Relaxed point defects in La3InO6 (R-3)

Each is one defect in a periodic cell, named by the atoms that it adds and removes. Nearby atoms may have rearranged, and its site needn't be the most stable one. Unless it was free, the lattice is the bulk crystal's, which may come from another functional.

In in place of one La atom (In7La17O36, charge -1, atomic moments summing to 0.8 μB), loosely relaxed in r2SCAN:
60
Lattice="5.0589 -8.7624 0 -5.0589 -8.7624 0 0 0 -11.4394" pbc="T T T"
In -0.013 -17.482 -11.409
O -1.179 -12.987 -10.772
O 1.976 -11.94 -10.629
O -0.702 -9.798 -10.602
O 3.342 -8.528 -10.097
O -4.019 -7.387 -10.052
O 0.687 -1.651 -10.124
La 1.002 -8.117 -9.936
La -2.56 -5.486 -9.941
La 1.64 -3.907 -9.926
In 0.007 -11.657 -9.539
La 3.541 -10.748 -9.126
La -2.567 -9.111 -9.119
In -0.912 -15.256 -9.043
O -1.099 -7.213 -8.958
O -0.665 -4.226 -8.979
O 1.727 -6.074 -8.901
O 0.718 -13.438 -8.448
O -1.935 -11.368 -8.405
O 1.234 -10.12 -8.442
In -0.025 -5.831 -7.63
O -0.728 -15.778 -6.857
O 3.853 -10.346 -6.806
O -3.11 -9.053 -6.802
O 0.634 -7.473 -6.282
O -1.761 -5.603 -6.295
O 1.051 -4.46 -6.261
La 0.901 -14.034 -6.208
La 1.553 -9.717 -6.154
La -2.505 -11.333 -6.125
In -0.005 -0.016 -5.74
La 2.497 -6.214 -5.357
La -1.565 -7.825 -5.3
La -0.957 -3.519 -5.282
O -1.081 -13.081 -5.161
O 1.718 -11.943 -5.16
O -0.657 -10.068 -5.158
O 3.104 -8.5 -4.638
O -3.859 -7.221 -4.634
O 0.714 -1.81 -4.598
In -0.002 -11.693 -3.819
O 1.915 -6.128 -3.051
O -1.205 -7.393 -3
O -0.738 -4.023 -2.987
O 0.662 -13.302 -2.477
O -1.747 -11.435 -2.506
O 1.074 -10.31 -2.476
La 2.561 -8.401 -2.34
La -3.503 -6.783 -2.337
La 0.935 -2.33 -2.284
In 0.002 -5.845 -1.902
La -1.556 -13.671 -1.48
La 2.496 -12.039 -1.469
La -0.935 -9.357 -1.453
O -0.645 -15.921 -1.409
O 3.977 -10.132 -1.334
O -3.315 -8.993 -1.305
O 0.741 -7.655 -0.816
O -1.952 -5.576 -0.804
O 1.203 -4.322 -0.807

One In vacancy (In15La48O96, charge -3), relaxed in r2SCAN:
159
Lattice="10.1179 5.8416 7.6262 -10.1179 5.8416 7.6262 0 -11.6831 7.6262" pbc="T T T"
In -0.002 0 0.025
O -1.465 -1.938 4.531
O 2.406 -0.301 4.528
O -0.944 2.241 4.529
O 1.119 -4.491 5.015
O -4.445 1.275 5.015
O 3.329 3.213 5.013
La 2.596 -2.499 5.304
La -3.462 -1 5.306
La 0.867 3.501 5.307
La -0.865 -3.501 6.134
La 3.463 1 6.131
La -2.596 2.499 6.134
O -3.328 -3.213 6.426
O 4.445 -1.275 6.424
O -1.118 4.49 6.425
O 0.945 -2.24 6.91
O -2.407 0.301 6.911
O 1.466 1.937 6.908
In -5.067 -2.924 7.66
In 5.065 -2.925 7.659
In 0.001 5.85 7.66
O -1.22 -7.348 8.401
O 1.95 -6.083 8.409
O -6.242 1.354 8.408
O 6.975 2.619 8.403
O -5.754 4.73 8.401
O 4.293 4.728 8.409
O -0.77 -4.062 8.506
O 3.902 1.365 8.504
O -3.132 2.696 8.506
O 1.084 -10.288 8.95
O -4.44 -4.556 9.012
O 6.166 -1.565 9.01
O -9.452 4.205 8.951
O -1.726 6.122 9.013
O 8.366 6.083 8.952
La 2.566 -8.399 9.108
La -3.511 -6.766 9.099
O 3.382 -2.702 9.066
La 0.958 -2.383 9.132
O -4.032 -1.577 9.066
La 7.617 0.345 9.103
La -2.541 0.362 9.133
La -8.556 1.977 9.107
La 1.584 2.02 9.13
O 0.65 4.279 9.064
La -4.106 6.423 9.103
La 5.987 6.424 9.109
In 0 -5.842 9.533
In -5.059 2.92 9.533
In 5.059 2.921 9.532
La -0.958 -9.301 9.933
La 8.534 3.821 9.936
La -7.576 5.479 9.933
O -3.382 -8.978 10
La 3.51 -4.915 9.965
La -2.565 -3.285 9.957
La -6.014 -0.581 9.964
La 4.127 -0.578 9.957
O 9.469 1.562 10.001
La -1.562 3.862 9.957
La 2.501 5.497 9.964
O -6.087 7.418 10
O 4.44 -7.126 10.054
O -1.084 -1.397 10.116
O -8.393 -0.282 10.053
O 1.75 -0.242 10.113
O -0.665 1.636 10.114
O 3.95 7.408 10.057
O 0.771 -7.622 10.559
O -6.986 3.144 10.558
O 6.216 4.477 10.56
O -1.95 -5.601 10.656
O 1.219 -4.335 10.664
O -4.363 1.111 10.664
O 5.824 1.114 10.656
O 3.143 3.222 10.662
O -3.875 4.486 10.658
In 0.001 0 11.414
O -6.271 -4.453 12.249
O 6.99 -3.205 12.247
O -0.72 7.657 12.249
O 3.855 -4.468 12.26
O -3.121 -3.208 12.263
O -5.794 -1.105 12.259
O 4.339 -1.099 12.263
O -1.218 4.307 12.263
O 1.94 5.571 12.258
O 8.392 0.215 12.75
O -4.384 7.16 12.75
O -4.009 -7.381 12.756
O 6.149 -7.377 12.77
O -9.462 -1.637 12.768
O 0.66 -1.625 12.768
O -1.736 0.241 12.768
O 1.078 1.383 12.769
O 3.314 9.011 12.768
La -2.479 -5.523 12.942
La 7.623 -5.489 12.946
La -8.566 -3.858 12.948
La 1.559 -3.865 12.939
La -4.124 0.584 12.939
La 6.023 0.615 12.941
La 2.568 3.283 12.938
La -3.543 4.911 12.943
La 0.944 9.346 12.948
In -5.058 -2.921 13.346
In 5.059 -2.921 13.345
In 0 5.841 13.346
La 4.094 -6.457 13.75
La -1.552 -1.985 13.743
La 2.496 -0.354 13.744
La -7.637 -0.318 13.749
La -0.944 2.337 13.743
La 3.543 6.773 13.749
La -5.993 -6.425 13.753
La 8.559 -1.978 13.752
La -2.568 8.399 13.754
O -8.382 -6.083 13.924
O 1.726 -6.056 13.943
O -0.656 -4.205 13.924
O 9.458 -4.218 13.922
O -6.109 1.539 13.936
O 3.969 1.536 13.922
O -3.314 2.672 13.924
O 4.385 4.523 13.941
O -1.078 10.299 13.923
O -4.323 -4.737 14.433
O 5.779 -4.743 14.427
O -6.996 -2.635 14.427
O 3.128 -2.638 14.443
O -3.846 -1.389 14.442
O 6.263 -1.374 14.431
O 0.72 4.025 14.442
O -1.939 6.111 14.435
O 1.218 7.375 14.428
O -1.187 -1.538 16.048
O 1.925 -0.26 16.048
O -0.738 1.796 16.047
O 1.079 -4.431 16.59
O -4.378 1.281 16.587
O 3.298 3.15 16.589
La 2.559 -2.55 16.73
La -3.488 -0.94 16.729
La 0.93 3.49 16.729
In 0 0 17.159
La -0.931 -3.491 17.589
La 3.488 0.939 17.589
La -2.559 2.55 17.587
O -3.298 -3.15 17.728
O 4.377 -1.281 17.731
O -1.079 4.431 17.728
O 0.738 -1.797 18.27
O -1.925 0.26 18.268
O 1.188 1.537 18.269
In -5.051 -2.917 19.031
In 5.053 -2.917 19.033
In -0.001 5.833 19.032
